Relaxed point defects in AgO15Sc6Ga3Au2 (P-6m2)

Each is one defect in a periodic cell, named by the atoms that it adds and removes. Nearby atoms may have rearranged, and its site needn't be the most stable one. Unless it was free, the lattice is the bulk crystal's, which may come from another functional.

O in place of one Sc atom (Ag9Au18Ga27O136Sc53, charge -1), loosely relaxed in r2SCAN:
243
Lattice="9.7847 0 0 4.8924 8.4738 0 0 0 36.0275" pbc="T T T"
Ag 4.859 4.619 0.02
Ag 8.248 4.722 -0.003
Ag 11.377 4.732 0.019
Ag 9.816 7.456 0.008
Ag 13.334 7.576 -0.002
O 6.911 7.311 1.817
O 9.748 2.094 1.914
O 3.314 1.889 2.035
O 6.467 1.864 2.048
O 4.847 4.62 2.1
O 8.221 4.694 2.067
O 11.401 4.722 2.095
O 13.133 7.445 2.111
O 9.884 7.474 2.072
Sc 6.567 5.657 2.905
O 14.304 7.855 2.939
Sc 1.563 2.676 2.992
Sc 8.176 2.757 3.013
Sc 8.106 8.447 2.973
Sc 6.525 0.028 3.122
Sc 4.902 2.786 3.213
Sc 3.187 5.482 3.154
Sc 9.772 5.635 3.168
O 4.842 6.739 3.781
O 4.873 0.831 4.115
O 1.858 1.017 4.137
O 3.18 3.703 4.123
O 9.79 3.664 4.133
O 6.563 3.83 4.076
O 8.111 6.612 4.091
O 11.452 6.619 4.117
O 7.8 1.156 4.23
O 4.895 2.817 5.878
O 3.335 5.671 5.912
O 9.774 5.659 5.914
O 9.742 0.01 5.952
Ga 1.608 0.929 5.974
Ga 4.873 0.928 6.028
Ga 8.121 0.974 6.036
Ga 6.493 3.817 6.014
Ga 9.779 3.776 6.043
O 6.409 5.728 5.972
Ga 8.116 6.58 6.024
Ga 3.272 3.761 6.069
Ga 11.424 6.571 6.058
O 11.415 2.831 6.295
O 8.124 2.89 6.321
Ga 4.855 6.681 6.255
O 8.146 8.449 6.297
O 11.38 8.439 6.309
O 1.513 0.886 8.003
O 8.219 0.909 8.013
O 4.869 1.065 8.002
O 3.334 3.828 8.017
O 6.401 3.835 8.004
O 9.78 3.882 8.019
O 8.135 6.485 8.006
O 11.418 6.478 8.014
O 4.851 6.633 8.135
Sc 3.23 -0.001 8.814
Sc 6.504 0.003 8.821
Sc 11.399 2.826 8.824
Sc 8.123 2.852 8.814
Sc 9.762 5.644 9.147
Sc 13.017 5.648 9.127
Sc 6.506 5.651 9.085
Sc 9.763 0.045 9.206
Sc 4.874 2.826 9.15
O 9.769 7.597 9.941
O 3.18 1.863 9.959
O 6.566 1.872 9.955
O 9.766 1.982 9.977
O 8.11 4.663 10.034
O 11.411 4.654 10.04
O 6.575 7.555 10.032
O 12.946 7.562 10.035
O 4.88 4.727 10.101
Au 3.197 1.842 12
Au 6.577 1.874 11.997
Au 9.77 1.951 12.013
Au 9.772 7.592 11.99
Au 8.1 4.661 12.068
Au 11.449 4.681 12.065
Au 4.883 4.754 12.12
Au 6.587 7.536 12.064
Au 12.963 7.519 12.061
O 9.76 7.593 14.048
O 3.216 1.831 14.056
O 6.585 1.872 14.054
O 9.758 1.941 14.065
O 8.087 4.666 14.112
O 11.489 4.707 14.103
O 6.588 7.5 14.108
O 12.997 7.467 14.099
O 4.874 4.791 14.15
Sc 4.89 2.82 14.874
Sc 9.777 5.653 14.876
Sc 14.672 8.47 14.878
Sc 6.514 0.001 15.061
Sc 11.411 2.82 15.058
Sc 3.261 0.003 15.186
Sc 8.15 2.818 15.195
Sc 6.521 5.649 15.187
Sc 13.037 5.649 15.254
O 1.539 0.931 16.068
O 8.209 0.873 16.066
O 4.921 1.028 16.063
O 3.314 3.672 16.079
O 6.428 3.711 16.084
O 9.817 3.849 16.069
O 8.246 6.54 16.08
O 11.304 6.585 16.077
O 4.905 6.71 16.094
O 3.261 0.007 17.848
O 13.042 5.646 17.818
O 8.158 2.825 17.85
O 6.526 5.648 17.886
O 6.523 0.005 17.981
Ga 1.629 0.945 18.01
Ga 4.895 0.943 18.009
Ga 8.152 0.942 18.011
O 11.413 2.824 18.004
Ga 3.257 3.76 18.016
Ga 6.526 3.763 18.025
Ga 9.787 3.766 18.011
Ga 4.891 6.592 18.03
Ga 8.156 6.596 18.024
Ga 11.411 6.596 18.015
O 9.784 0.006 18.272
O 4.892 2.823 18.272
O 9.785 5.649 18.272
O 4.862 0.849 19.971
O 1.723 0.96 19.973
O 8.085 1.011 19.972
O 9.751 3.678 19.973
O 3.199 3.843 19.97
O 6.614 3.808 19.968
O 4.875 6.489 19.965
O 11.513 6.612 19.969
O 8.069 6.65 19.968
Sc 9.782 0.001 20.777
Sc 4.889 2.824 20.777
Sc 9.781 5.648 20.777
Sc 11.412 2.824 21.016
Sc 11.412 8.473 21.028
Sc 3.257 0.002 21.108
Sc 8.153 2.823 21.109
Sc 6.52 5.647 21.063
Sc 13.041 5.647 21.116
O 9.803 1.817 21.955
O 3.309 1.936 21.957
O 6.451 1.903 21.956
O 4.905 4.638 21.966
O 11.345 4.723 21.958
O 8.208 4.755 21.966
O 9.798 7.463 21.955
O 6.452 7.555 21.964
O 13.098 7.582 21.959
Au 3.257 1.889 24
Au 6.519 1.869 23.997
Au 9.8 1.883 23.997
Au 4.904 4.705 24.006
Au 8.149 4.705 24.007
Au 11.416 4.696 24
Au 6.522 7.522 24.003
Au 9.796 7.531 23.997
Au 13.044 7.535 24.002
O 3.2 1.843 26.038
O 6.591 1.839 26.035
O 9.795 1.95 26.035
O 8.092 4.668 26.042
O 11.485 4.664 26.039
O 4.903 4.778 26.044
O 6.592 7.488 26.04
O 12.986 7.491 26.04
O 9.795 7.601 26.036
Sc 4.897 2.818 26.834
Sc 9.79 5.643 26.836
Sc 4.896 8.467 26.831
Sc 1.635 2.82 27.148
Sc 8.159 2.819 27.123
Sc 3.265 5.643 27.136
Sc 8.16 8.468 27.125
Sc 11.419 8.467 27.149
Sc 6.529 5.642 27.156
O 1.551 0.882 28.025
O 8.251 0.892 28.024
O 4.893 1.038 28.023
O 3.358 3.712 28.023
O 6.445 3.704 28.025
O 9.785 3.859 28.021
O 8.251 6.542 28.022
O 11.336 6.534 28.022
O 4.896 6.692 28.026
O 1.638 2.826 29.81
O 8.162 2.825 29.839
O 3.266 5.645 29.818
O 6.534 5.647 29.807
O 8.165 8.469 29.836
O 11.421 8.469 29.807
Ga 1.638 0.939 29.973
Ga 4.9 0.941 29.981
Ga 8.159 0.94 29.978
Ga 3.271 3.763 29.983
Ga 6.528 3.763 29.982
Ga 9.792 3.767 29.982
Ga 4.898 6.587 29.979
Ga 8.17 6.584 29.979
Ga 11.423 6.587 29.986
O 4.899 2.822 30.204
O 9.799 5.646 30.194
O 4.898 8.471 30.217
O 4.913 0.848 31.918
O 1.727 0.999 31.901
O 8.064 0.982 31.91
O 9.798 3.681 31.92
O 3.193 3.811 31.921
O 6.604 3.81 31.919
O 4.893 6.476 31.908
O 8.094 6.618 31.915
O 11.504 6.633 31.927
Sc 4.896 8.47 32.732
Sc 4.899 2.82 32.785
Sc 9.794 5.643 32.796
Sc 1.641 2.822 33.028
Sc 8.161 2.82 33.022
Sc 3.269 5.643 33.043
Sc 6.529 5.638 33.026
Sc 8.167 8.471 33.003
Sc 11.426 8.465 33.046
O 9.792 1.808 33.889
O 3.321 1.903 33.923
O 6.486 1.908 33.936
O 4.901 4.65 33.95
O 8.21 4.728 33.933
O 9.787 7.476 33.941
O 6.466 7.571 33.856
O 13.121 7.562 33.934
O 11.381 4.728 33.951
Ag 6.592 7.522 35.898
Ag 3.334 1.907 36.006
Ag 6.456 1.898 36.018
Ag 9.787 1.874 35.952

O in place of one Sc atom (Ag9Au18Ga27O136Sc53, charge -3), loosely relaxed in r2SCAN:
243
Lattice="9.7847 0 0 4.8924 8.4738 0 0 0 36.0275" pbc="T T T"
Ag 3.249 1.89 -0.001
Ag 6.528 1.881 -0.002
Ag 9.79 1.901 -0.003
Ag 4.9 4.721 0
Ag 8.141 4.712 0
Ag 11.42 4.704 -0.002
Ag 6.529 7.528 -0.002
Ag 13.033 7.538 -0.001
O 3.205 1.86 2.057
O 6.574 1.862 2.056
O 9.783 1.951 2.055
O 8.096 4.684 2.058
O 11.467 4.686 2.056
O 4.891 4.776 2.057
O 6.573 7.511 2.056
O 12.991 7.51 2.057
O 9.783 7.601 2.053
Sc 9.781 0.007 2.909
Sc 4.889 2.831 2.915
Sc 9.781 5.656 2.917
Sc 3.26 0.005 3.178
Sc 6.516 0.006 3.178
Sc 8.15 2.834 3.182
Sc 11.411 2.834 3.181
Sc 6.521 5.654 3.182
Sc 13.04 5.654 3.181
O 9.783 3.871 4.047
O 8.236 6.552 4.047
O 11.329 6.552 4.047
O 1.543 0.9 4.052
O 8.238 0.899 4.052
O 4.891 1.048 4.052
O 3.346 3.724 4.051
O 6.434 3.724 4.052
O 4.891 6.699 4.052
O 3.266 0.004 5.8
O 6.518 0.004 5.802
O 8.155 2.841 5.794
O 11.413 2.841 5.795
O 6.531 5.656 5.796
O 13.038 5.656 5.795
Ga 4.892 0.943 6.03
Ga 1.643 0.958 6.016
Ga 8.141 0.958 6.015
Ga 3.255 3.778 6.029
Ga 6.529 3.779 6.031
Ga 9.784 3.771 6.032
Ga 4.892 6.585 6.014
Ga 8.153 6.599 6.029
Ga 11.415 6.599 6.028
O 9.784 0.01 6.233
O 4.892 2.833 6.221
O 9.784 5.655 6.195
O 4.89 0.84 7.941
O 1.751 1.027 7.914
O 8.029 1.028 7.914
O 9.781 3.674 7.945
O 3.163 3.828 7.94
O 6.618 3.829 7.943
O 4.89 6.452 7.908
O 8.073 6.643 7.941
O 11.492 6.644 7.941
Sc 9.781 0.012 8.691
Sc 4.89 2.832 8.783
Sc 9.781 5.655 8.815
Sc 3.26 0.009 9.117
Sc 6.518 0.007 9.115
Sc 8.151 2.829 9.127
Sc 11.412 2.828 9.123
Sc 6.517 5.654 9.113
Sc 13.045 5.655 9.11
O 6.411 7.6 9.83
O 13.153 7.599 9.831
O 9.782 1.777 9.878
O 3.335 1.934 9.936
O 6.447 1.93 9.937
O 4.889 4.637 9.937
O 11.35 4.749 9.944
O 8.217 4.752 9.948
O 9.782 7.469 9.95
Au 9.777 1.908 11.937
Au 6.633 7.518 11.857
Au 12.936 7.524 11.858
Au 3.337 1.931 12.009
Au 6.451 1.928 12.012
Au 4.886 4.642 12.01
Au 8.227 4.744 12.033
Au 11.345 4.736 12.026
Au 9.78 7.476 12.045
O 6.919 7.413 13.788
O 12.657 7.425 13.792
O 9.782 2.111 13.907
O 3.337 1.939 14.037
O 6.446 1.939 14.04
O 4.891 4.604 14.039
O 8.217 4.746 14.067
O 11.354 4.748 14.061
O 9.784 7.474 14.095
Sc 6.496 5.739 14.908
Sc 13.069 5.743 14.904
Sc 3.205 0.02 14.984
Sc 6.574 0.02 14.986
Sc 8.182 2.769 14.977
Sc 11.383 2.771 14.974
Sc 9.783 5.663 15.194
Sc 4.89 2.847 15.287
O 4.9 7.047 15.366
O 4.889 0.849 16.101
O 9.786 3.673 16.12
O 3.151 3.83 16.092
O 6.634 3.832 16.093
O 8.037 6.643 16.124
O 11.535 6.642 16.124
O 1.914 1.122 16.157
O 7.862 1.124 16.162
O 4.879 5.972 16.37
O 4.893 2.838 17.817
O 9.785 5.658 17.842
O 4.89 8.437 17.923
Ga 1.62 0.931 17.966
Ga 4.891 0.94 18.001
Ga 8.161 0.932 17.969
Ga 3.247 3.773 17.993
Ga 6.538 3.775 17.993
Ga 9.785 3.774 18.025
Ga 8.155 6.59 18.032
Ga 11.415 6.589 18.032
Ga 4.891 6.605 18.177
O 8.165 2.837 18.323
O 11.405 2.836 18.323
O 8.163 8.46 18.313
O 11.404 8.46 18.314
O 13.022 5.646 18.37
O 6.546 5.65 18.361
O 1.527 0.876 20.002
O 8.252 0.877 20.004
O 4.89 1.067 20.003
O 3.37 3.696 20.013
O 6.411 3.699 20.011
O 9.783 3.9 20.024
O 8.264 6.526 20.039
O 11.299 6.527 20.038
O 4.891 6.685 20.093
Sc 3.257 0.001 20.802
Sc 6.518 0.001 20.804
Sc 1.629 2.814 20.788
Sc 8.148 2.815 20.787
Sc 6.536 5.627 20.85
Sc 13.025 5.627 20.844
Sc 9.78 0.01 21.196
Sc 4.887 2.814 21.184
Sc 9.781 5.649 21.209
O 3.18 1.836 21.986
O 6.598 1.841 21.986
O 9.785 1.969 21.982
O 8.077 4.65 22.002
O 11.487 4.654 22
O 4.892 4.768 22.011
O 6.598 7.501 21.998
O 12.965 7.496 21.997
O 9.785 7.625 21.995
Au 3.19 1.839 24.004
Au 6.598 1.86 24.004
Au 9.786 1.954 24.002
Au 8.083 4.659 24.019
Au 11.49 4.684 24.017
Au 4.896 4.768 24.027
Au 6.596 7.519 24.015
Au 12.983 7.493 24.014
Au 9.787 7.608 24.01
O 3.213 1.834 26.068
O 6.587 1.871 26.067
O 9.765 1.946 26.065
O 8.102 4.662 26.079
O 11.483 4.699 26.077
O 4.873 4.776 26.086
O 6.588 7.516 26.077
O 12.998 7.481 26.076
O 9.764 7.595 26.071
Sc 9.782 -0.001 26.842
Sc 4.89 2.825 26.842
Sc 9.782 5.65 26.845
Sc 6.521 0.001 27.049
Sc 11.413 2.825 27.046
Sc 8.152 2.824 27.148
Sc 6.521 5.65 27.075
Sc 3.26 0.001 27.15
Sc 13.043 5.65 27.169
O 1.542 0.923 28.056
O 8.216 0.879 28.055
O 4.916 1.031 28.054
O 3.322 3.696 28.058
O 6.434 3.737 28.059
O 9.809 3.853 28.055
O 8.222 6.53 28.059
O 11.323 6.573 28.059
O 4.914 6.687 28.061
O 3.263 0.003 29.866
O 8.156 2.826 29.869
O 3.262 5.65 29.855
O 6.523 5.651 29.943
O 6.523 0.003 29.963
Ga 1.628 0.944 29.984
Ga 4.895 0.948 29.984
Ga 8.154 0.939 29.984
O 11.415 2.826 29.969
Ga 3.261 3.763 29.987
Ga 6.522 3.767 29.989
Ga 9.787 3.771 29.985
Ga 4.895 6.596 29.99
Ga 8.155 6.589 29.989
Ga 11.413 6.594 29.988
O 9.786 0.004 30.243
O 4.893 2.827 30.246
O 9.785 5.651 30.245
O 4.873 0.865 31.952
O 1.708 0.967 31.952
O 8.094 0.998 31.952
O 9.765 3.691 31.953
O 3.203 3.826 31.952
O 6.6 3.798 31.952
O 4.875 6.512 31.95
O 8.09 6.645 31.951
O 11.495 6.616 31.952
Sc 9.783 0.002 32.788
Sc 4.89 2.826 32.789
Sc 9.782 5.65 32.789
Sc 3.259 0.002 33.044
Sc 6.522 0.002 33.002
Sc 8.152 2.826 33.044
Sc 11.413 2.826 33.001
Sc 6.521 5.65 33.012
Sc 13.044 5.65 33.049
O 9.794 1.838 33.954
O 3.299 1.92 33.955
O 6.475 1.901 33.954
O 4.901 4.661 33.957
O 8.193 4.743 33.957
O 11.366 4.725 33.955
O 6.474 7.55 33.956
O 9.793 7.486 33.953
O 13.084 7.569 33.956
Ag 9.79 7.55 36.023

O in place of one Sc atom (Ag9Au18Ga27O136Sc53, charge -2, atomic moments summing to 0.9 μB), loosely relaxed in r2SCAN:
243
Lattice="9.7847 0 0 4.8924 8.4738 0 0 0 36.0275" pbc="T T T"
O 3.209 1.861 2.056
O 6.571 1.861 2.055
O 9.783 1.945 2.056
O 8.1 4.684 2.058
O 11.464 4.686 2.055
O 4.892 4.771 2.057
O 6.569 7.511 2.056
O 12.995 7.51 2.056
O 9.784 7.594 2.053
Sc 9.781 0.005 2.914
Sc 4.889 2.829 2.919
Sc 9.781 5.653 2.921
Sc 3.26 0.004 3.154
Sc 6.518 0.004 3.154
Sc 8.15 2.831 3.16
Sc 11.412 2.832 3.159
Sc 6.521 5.653 3.16
Sc 13.041 5.653 3.157
O 1.549 0.9 4.062
O 8.232 0.9 4.062
O 4.891 1.039 4.062
O 3.342 3.726 4.062
O 6.44 3.725 4.063
O 9.784 3.863 4.058
O 8.232 6.554 4.058
O 11.335 6.553 4.058
O 4.89 6.691 4.063
O 3.265 0.002 5.847
O 6.519 0.002 5.847
O 8.155 2.838 5.838
O 11.414 2.838 5.839
O 6.53 5.654 5.841
O 13.039 5.654 5.842
Ga 4.892 0.942 6.027
Ga 1.641 0.955 6.017
Ga 8.142 0.955 6.017
Ga 3.257 3.774 6.027
Ga 6.529 3.775 6.03
Ga 9.784 3.769 6.031
Ga 4.892 6.585 6.016
Ga 8.153 6.597 6.027
Ga 11.415 6.596 6.026
O 4.893 2.831 6.247
O 9.784 5.653 6.226
O 9.784 0.008 6.258
O 1.743 1.022 7.936
O 8.038 1.023 7.936
O 4.891 6.463 7.931
O 4.89 0.845 7.96
O 9.781 3.677 7.965
O 3.17 3.822 7.96
O 6.614 3.824 7.964
O 8.078 6.64 7.961
O 11.486 6.64 7.96
Sc 9.781 0.012 8.708
Sc 4.89 2.832 8.786
Sc 9.779 5.652 8.807
Sc 3.259 0.009 9.099
Sc 6.517 0.008 9.097
Sc 8.151 2.826 9.115
Sc 11.412 2.826 9.109
Sc 6.517 5.653 9.1
Sc 13.044 5.652 9.091
O 9.785 1.783 9.906
O 6.423 7.597 9.858
O 13.139 7.593 9.86
O 3.332 1.931 9.961
O 6.452 1.925 9.964
O 4.888 4.644 9.961
O 8.215 4.749 9.974
O 11.353 4.746 9.967
O 9.781 7.47 9.978
Au 6.668 7.543 11.874
Au 12.881 7.516 11.874
Au 3.343 1.935 12.023
Au 6.452 1.919 12.028
Au 9.793 1.909 11.955
Au 4.883 4.631 12.019
Au 11.331 4.747 12.035
Au 8.24 4.752 12.047
Au 9.775 7.452 12.061
O 6.911 7.428 13.799
O 12.656 7.428 13.8
O 9.781 2.1 13.914
O 3.335 1.937 14.04
O 6.449 1.933 14.045
O 4.891 4.602 14.036
O 8.219 4.748 14.067
O 11.347 4.747 14.059
O 9.781 7.472 14.094
Sc 6.5 5.731 14.919
Sc 13.062 5.73 14.917
Sc 3.204 0.023 15.021
Sc 6.573 0.022 15.025
Sc 8.183 2.764 15.002
Sc 11.38 2.767 14.998
Sc 9.781 5.66 15.244
Sc 4.889 2.847 15.309
O 4.897 7.056 15.341
O 4.891 0.848 16.098
O 9.786 3.675 16.116
O 3.151 3.836 16.082
O 6.634 3.839 16.082
O 8.037 6.64 16.12
O 11.535 6.639 16.12
O 1.91 1.123 16.161
O 7.866 1.122 16.166
O 4.879 5.993 16.35
O 4.893 2.84 17.783
O 9.785 5.662 17.805
O 4.892 8.438 17.897
Ga 1.617 0.932 17.985
Ga 4.892 0.946 18.018
Ga 8.165 0.932 17.988
Ga 3.25 3.775 18.002
Ga 6.536 3.778 18.001
Ga 9.785 3.778 18.039
Ga 8.156 6.591 18.048
Ga 11.415 6.59 18.048
Ga 4.892 6.613 18.181
O 8.164 2.841 18.295
O 11.406 2.84 18.296
O 6.541 5.654 18.329
O 13.028 5.651 18.338
O 8.164 8.462 18.286
O 11.404 8.461 18.288
O 1.528 0.878 19.993
O 8.252 0.879 19.996
O 4.89 1.07 19.993
O 3.372 3.699 19.999
O 6.41 3.703 19.997
O 9.784 3.905 20.013
O 8.266 6.526 20.028
O 11.3 6.527 20.027
O 4.892 6.688 20.086
Sc 3.257 0.002 20.816
Sc 6.519 0.002 20.817
Sc 1.63 2.817 20.799
Sc 8.148 2.818 20.797
Sc 6.534 5.63 20.863
Sc 13.028 5.629 20.857
Sc 9.781 0.011 21.205
Sc 4.888 2.817 21.188
Sc 9.781 5.65 21.217
O 3.181 1.839 21.976
O 6.599 1.843 21.975
O 9.785 1.974 21.971
O 8.077 4.651 21.991
O 11.488 4.654 21.99
O 4.893 4.77 22.001
O 6.601 7.502 21.99
O 12.963 7.498 21.987
O 9.785 7.628 21.986
Au 3.193 1.84 24
Au 6.595 1.865 23.999
Au 9.782 1.952 23.998
Au 8.086 4.66 24.015
Au 11.486 4.684 24.013
Au 4.89 4.768 24.023
Au 6.59 7.519 24.012
Au 12.98 7.497 24.01
Au 9.781 7.606 24.008
O 3.215 1.832 26.06
O 6.588 1.874 26.059
O 9.762 1.945 26.058
O 8.105 4.66 26.07
O 11.483 4.702 26.068
O 4.87 4.775 26.077
O 6.588 7.519 26.069
O 13 7.479 26.067
O 9.761 7.595 26.063
Sc 9.782 -0.001 26.843
Sc 4.89 2.825 26.842
Sc 9.782 5.65 26.845
Sc 6.52 0.001 27.039
Sc 11.413 2.825 27.037
Sc 6.521 5.65 27.064
Sc 3.26 0.001 27.157
Sc 8.151 2.824 27.154
Sc 13.043 5.65 27.17
O 1.541 0.926 28.046
O 8.214 0.876 28.045
O 4.92 1.031 28.045
O 3.32 3.694 28.048
O 6.433 3.74 28.05
O 9.813 3.852 28.046
O 8.22 6.527 28.049
O 11.322 6.576 28.049
O 4.917 6.685 28.05
O 3.263 0.003 29.848
O 3.262 5.65 29.84
O 8.156 2.826 29.851
O 6.524 5.651 29.941
O 6.523 0.003 29.963
Ga 1.628 0.945 29.976
Ga 4.896 0.948 29.975
Ga 8.155 0.939 29.975
O 11.415 2.827 29.968
Ga 3.263 3.763 29.977
Ga 6.521 3.768 29.979
Ga 9.788 3.772 29.975
Ga 4.895 6.596 29.98
Ga 8.156 6.589 29.979
Ga 11.412 6.594 29.978
O 9.786 0.004 30.234
O 4.893 2.827 30.236
O 9.786 5.652 30.235
O 4.87 0.866 31.943
O 1.709 0.964 31.944
O 8.097 1.001 31.944
O 9.762 3.692 31.944
O 3.205 3.828 31.943
O 6.601 3.795 31.943
O 4.873 6.513 31.942
O 8.092 6.648 31.943
O 11.495 6.614 31.943
Sc 9.783 0.002 32.778
Sc 4.89 2.826 32.779
Sc 9.782 5.65 32.778
Sc 3.259 0.002 33.034
Sc 6.521 0.002 32.982
Sc 8.152 2.826 33.034
Sc 11.413 2.826 32.981
Sc 6.521 5.65 32.993
Sc 13.045 5.651 33.036
O 9.796 1.839 33.946
O 3.297 1.921 33.947
O 6.474 1.899 33.946
O 11.367 4.723 33.947
O 6.474 7.548 33.949
O 9.795 7.487 33.945
O 13.082 7.57 33.947
O 4.903 4.663 33.95
O 8.191 4.745 33.951
Ag 3.253 1.894 36.016
Ag 6.523 1.881 36.015
Ag 9.793 1.896 36.015
Ag 4.901 4.719 36.018
Ag 8.143 4.714 36.019
Ag 11.418 4.705 36.015
Ag 6.526 7.531 36.016
Ag 9.793 7.544 36.013
Ag 13.037 7.541 36.016
